Relaxed crystal structures

MnRuSb (F-43m), relaxed in r2SCAN:
{"group": "F-43m", "cell": {"a": 6.078}, "sites": [["Mn", "4a", 0, 0, 0], ["Ru", "4c", 0.25, 0.25, 0.25], ["Sb", "4b", 0.5, 0.5, 0.5]]}

MnOsSb (F-43m), relaxed in r2SCAN:
{"group": "F-43m", "cell": {"a": 6.096}, "sites": [["Mn", "4a", 0, 0, 0], ["Os", "4c", 0.25, 0.25, 0.25], ["Sb", "4b", 0.5, 0.5, 0.5]]}

FeZnSb (F-43m), relaxed in r2SCAN:
{"group": "F-43m", "cell": {"a": 6.064}, "sites": [["Zn", "4a", 0, 0, 0], ["Fe", "4c", 0.25, 0.25, 0.25], ["Sb", "4b", 0.5, 0.5, 0.5]]}

TcMnSb (Cm), relaxed in r2SCAN:
{"group": "Cm", "cell": {"a": 7.79, "b": 4.463, "c": 7.359, "beta": 120.29}, "sites": [["Tc", "2a", 0, 0, 0], ["Tc", "2a", 0.0459, 0, 0.3895], ["Mn", "2a", 0.2453, 0, 0.8206], ["Mn", "2a", 0.3489, 0, 0.3366], ["Sb", "2a", 0.6836, 0, 0.0375], ["Sb", "2a", 0.7883, 0, 0.5693]]}
